Relaxed point defects in FeNi3Si4 (R3)

Each is one defect in a periodic cell, named by the atoms that it adds and removes. Nearby atoms may have rearranged, and its site needn't be the most stable one. Unless it was free, the lattice is the bulk crystal's, which may come from another functional.

As in place of one Fe atom (AsFe11Ni36Si48, net moment 1.1 μB), relaxed in r2SCAN:
96
Lattice="-3.1359 -1.8105 -10.2413 -9.4076 5.4315 0 9.4076 5.4315 0" pbc="T T T"
Si -3.709 0.331 -9.892
Si -1.584 2.034 -9.869
Si -7.84 2.061 -9.897
Si -10.38 3.05 -9.873
Si 2.143 3.038 -9.888
Si -4.121 3.063 -9.882
Si -6.854 5.777 -9.877
Si -0.591 5.771 -9.874
Si -4.694 7.464 -9.878
Fe -3.11 9.036 -9.156
Fe -0.028 3.606 -9.145
Fe -6.27 3.653 -9.149
Si -9.408 5.429 -8.854
Si -3.138 5.432 -8.849
Si 3.138 5.433 -8.764
Ni -2.19 0.569 -8.08
Ni -4.658 1.633 -8.094
Ni 1.587 1.608 -8.082
Ni -2.53 3.229 -8.06
Ni 3.742 3.217 -8.092
Ni -8.809 3.251 -8.083
Ni -5.349 6.008 -8.06
Ni 0.921 6.014 -8.096
Ni -1.53 7.06 -8.059
Si -6.85 2.218 -7.419
Si 1.506 3.823 -7.415
Si 5.343 4.823 -7.42
Si -0.599 2.151 -7.326
Si -10.972 3.838 -7.329
Si -4.717 3.853 -7.327
Si -7.246 4.873 -7.329
Si -0.976 4.852 -7.325
Si -3.712 7.59 -7.327
Fe 0 0 -6.558
Fe -3.135 5.432 -6.565
Si -3.167 1.793 -6.287
Si 3.133 1.847 -6.29
Si 0.034 7.223 -6.29
As 3.14 5.43 -6.07
Ni -2.515 -0.401 -5.534
Ni -5.367 2.4 -5.518
Ni 0.908 2.379 -5.533
Ni -1.567 3.449 -5.521
Ni 4.763 3.447 -5.518
Ni -7.801 3.454 -5.533
Ni 0.602 5.014 -5.513
Ni -5.637 5.063 -5.524
Ni -2.203 7.784 -5.522
Si -0.973 1.243 -4.757
Si -7.844 5.651 -4.761
Si -0.591 9.401 -4.76
Si -3.731 3.968 -4.743
Si -1.572 5.649 -4.746
Si -4.106 6.678 -4.747
Si 2.432 3.796 -4.502
Si 4.904 5.639 -4.498
Si 2.073 6.858 -4.503
Fe -3.094 1.849 -3.98
Fe -6.259 7.186 -3.986
Fe -0.054 7.26 -3.987
Si -0.047 3.611 -3.724
Si -6.252 3.665 -3.726
Si -3.107 9.018 -3.726
Ni -8.493 4.185 -2.951
Ni 0.618 1.412 -2.945
Ni -2.23 4.185 -2.929
Ni 4.077 4.165 -2.866
Ni -4.665 5.271 -2.931
Ni 1.564 5.251 -2.875
Ni 7.872 5.262 -2.94
Ni -2.508 6.84 -2.938
Ni 3.764 6.883 -2.867
Si -1.57 2.032 -2.181
Si -4.111 3.071 -2.172
Si -6.865 5.772 -2.189
Si -0.604 5.768 -2.177
Si -4.69 7.457 -2.18
Si -0.974 8.488 -2.187
Si 2.157 3.025 -2.142
Si 5.71 5.792 -2.135
Si 1.538 7.48 -2.142
Fe -6.279 3.638 -1.44
Fe -0.013 3.61 -1.438
Fe -3.115 9.047 -1.438
Si -9.406 5.423 -1.18
Si -3.129 5.437 -1.168
Si 3.129 5.435 -1.15
Ni 1.597 1.636 -0.382
Ni -2.506 3.221 -0.384
Ni 3.76 3.216 -0.386
Ni -5.362 5.997 -0.393
Ni 0.903 5.991 -0.378
Ni 7.188 5.989 -0.374
Ni -1.537 7.084 -0.383
Ni 4.739 7.087 -0.376
Ni 0.629 8.661 -0.374

As in place of one Ni atom (AsFe12Ni35Si48, net moment 0.2 μB), relaxed in r2SCAN:
96
Lattice="-3.1359 -1.8105 -10.2413 -9.4076 5.4315 0 9.4076 5.4315 0" pbc="T T T"
Si -3.673 0.228 -9.999
Si -7.836 2.025 -9.853
Si -10.378 3.048 -9.87
Si 2.14 3.006 -9.898
Si -4.094 3.16 -9.89
Si -6.867 5.766 -9.859
Si -0.594 5.786 -9.865
Si -4.705 7.46 -9.871
Si -1.607 2.048 -9.834
Fe -6.268 3.624 -9.068
Fe 0.008 3.63 -9.113
Fe -3.121 9.011 -9.128
Si 2.89 5.206 -8.924
Si -0.005 0.008 -8.826
Si -3.118 5.467 -8.847
As -4.812 1.353 -8.123
Ni 1.582 1.647 -8.057
Ni 3.739 3.176 -8.054
Ni -8.804 3.252 -8.076
Ni -2.474 3.307 -8.078
Ni -5.355 5.986 -8.055
Ni -2.208 0.543 -8.036
Ni 0.882 6.013 -8.036
Ni -1.537 7.09 -8.046
Si -0.596 2.16 -7.293
Si -4.669 3.831 -7.295
Si 1.537 3.839 -7.269
Si -10.943 3.853 -7.296
Si -7.252 4.885 -7.282
Si -0.969 4.887 -7.284
Si -3.726 7.547 -7.302
Si -6.961 2.227 -7.211
Si 5.393 4.639 -7.244
Fe 3.166 5.467 -6.626
Fe 0.019 0.017 -6.538
Fe -3.121 5.446 -6.542
Si -3.071 1.911 -6.273
Si -6.283 7.224 -6.269
Si -0.011 7.265 -6.262
Ni -2.505 -0.372 -5.497
Ni 0.923 2.388 -5.479
Ni 4.716 3.436 -5.453
Ni -1.504 3.494 -5.453
Ni -5.635 5.053 -5.483
Ni 0.651 5.059 -5.477
Ni -2.223 7.81 -5.487
Ni -5.354 2.396 -5.449
Ni -7.828 3.488 -5.447
Si 4.717 5.679 -4.767
Si -0.965 1.259 -4.741
Si -3.709 3.988 -4.717
Si 2.554 3.972 -4.739
Si -7.833 5.68 -4.731
Si -1.564 5.678 -4.725
Si -4.11 6.675 -4.724
Si 2.159 6.691 -4.727
Si -0.596 9.409 -4.736
Fe -3.118 1.824 -3.992
Fe 3.139 1.822 -3.983
Fe -0.003 7.253 -3.984
Si -6.261 3.65 -3.702
Si 0.011 3.63 -3.692
Si -3.123 9.056 -3.715
Ni 3.763 6.853 -2.954
Ni 0.63 1.426 -2.927
Ni -8.485 4.188 -2.942
Ni -2.214 4.197 -2.911
Ni 4.054 4.183 -2.95
Ni -4.661 5.279 -2.914
Ni 1.595 5.268 -2.937
Ni 7.871 5.274 -2.945
Ni -2.509 6.85 -2.919
Si -1.574 2.046 -2.192
Si -4.109 3.061 -2.191
Si 2.16 3.065 -2.178
Si -6.85 5.781 -2.182
Si -0.584 5.784 -2.174
Si 5.681 5.762 -2.212
Si -4.711 7.473 -2.175
Si 1.579 7.482 -2.195
Si -0.978 8.495 -2.193
Fe -6.26 3.633 -1.433
Fe -0.008 3.629 -1.404
Fe -3.139 9.04 -1.441
Si -9.393 5.399 -1.18
Si 3.124 5.417 -1.168
Si -3.136 5.433 -1.129
Ni 4.674 7.06 -0.461
Ni 1.629 1.641 -0.385
Ni -2.524 3.21 -0.354
Ni 3.739 3.217 -0.367
Ni -5.349 5.989 -0.366
Ni 0.95 6.032 -0.407
Ni 7.182 5.956 -0.42
Ni -1.548 7.103 -0.382
Ni 0.634 8.668 -0.394

As in place of one Si atom (AsFe12Ni36Si47, net moment 0.5 μB), relaxed in r2SCAN:
96
Lattice="-3.1359 -1.8105 -10.2413 -9.4076 5.4315 0 9.4076 5.4315 0" pbc="T T T"
Si -3.725 0.345 -9.871
Si -7.837 2.034 -9.877
Si -1.568 2.043 -9.873
Si -10.378 3.035 -9.908
Si -4.112 3.054 -9.866
Si 2.161 3.059 -9.868
Si -6.857 5.777 -9.87
Si -0.581 5.766 -9.879
Si -4.709 7.467 -9.861
Fe -6.269 3.624 -9.117
Fe 0.003 3.619 -9.113
Fe 6.263 3.617 -9.1
Si 0.036 0.042 -8.861
Si -3.142 5.422 -8.841
Si 3.133 5.435 -8.843
Ni -2.236 0.608 -8.079
Ni -4.685 1.656 -8.058
Ni 1.606 1.655 -8.055
Ni -8.758 3.208 -8.08
Ni -2.511 3.235 -8.057
Ni 3.76 3.231 -8.056
Ni -5.373 5.978 -8.059
Ni 0.915 5.982 -8.068
Ni -1.529 7.033 -8.079
Si -6.859 2.154 -7.301
Si -0.585 2.161 -7.299
As -10.983 3.845 -7.28
Si -4.705 3.847 -7.298
Si 1.567 3.846 -7.3
Si -7.252 4.856 -7.3
Si -0.975 4.855 -7.296
Si 5.256 4.897 -7.294
Si -3.763 7.541 -7.295
Fe 0.006 0.005 -6.559
Fe -3.136 5.427 -6.559
Fe 3.12 5.438 -6.557
Si -3.137 1.814 -6.276
Si 3.133 1.81 -6.275
Si 0.031 7.192 -6.275
Ni -5.36 2.369 -5.494
Ni 0.912 2.365 -5.491
Ni -7.826 3.456 -5.491
Ni -1.542 3.457 -5.488
Ni 4.727 3.455 -5.496
Ni -5.647 5.039 -5.491
Ni 0.633 5.025 -5.483
Ni -2.226 7.779 -5.465
Ni -2.523 -0.372 -5.44
Si -0.984 1.253 -4.731
Si -3.725 3.965 -4.743
Si 2.551 3.959 -4.741
Si -7.838 5.657 -4.738
Si -1.568 5.655 -4.742
Si 4.693 5.659 -4.738
Si -4.117 6.673 -4.74
Si 2.158 6.676 -4.737
Si -0.576 9.404 -4.681
Fe -3.142 1.82 -3.985
Fe 3.134 1.808 -3.989
Fe -0.003 7.246 -3.993
Si -6.269 3.62 -3.724
Si 0.001 3.618 -3.715
Si -3.143 9.045 -3.711
Ni 0.627 1.412 -2.931
Ni -8.486 4.182 -2.913
Ni -2.222 4.184 -2.937
Ni 4.045 4.181 -2.933
Ni -4.672 5.27 -2.936
Ni 1.597 5.267 -2.935
Ni 7.869 5.271 -2.916
Ni -2.507 6.843 -2.926
Ni 3.763 6.845 -2.935
Si -1.571 2.042 -2.18
Si -4.112 3.056 -2.183
Si 2.155 3.052 -2.18
Si -6.853 5.775 -2.178
Si -0.585 5.774 -2.182
Si 5.684 5.773 -2.177
Si -4.704 7.47 -2.182
Si 1.569 7.466 -2.181
Si -0.981 8.484 -2.17
Fe -6.265 3.616 -1.451
Fe 0.002 3.623 -1.44
Fe 6.273 3.623 -1.435
Si -3.134 5.43 -1.159
Si 3.136 5.435 -1.159
Si 0 0.004 -1.145
Ni 1.598 1.641 -0.364
Ni -2.508 3.231 -0.375
Ni 3.77 3.244 -0.39
Ni -5.353 5.996 -0.371
Ni 0.916 5.99 -0.378
Ni 7.191 5.993 -0.369
Ni -1.541 7.074 -0.371
Ni 4.732 7.075 -0.376
Ni 0.624 8.654 -0.369
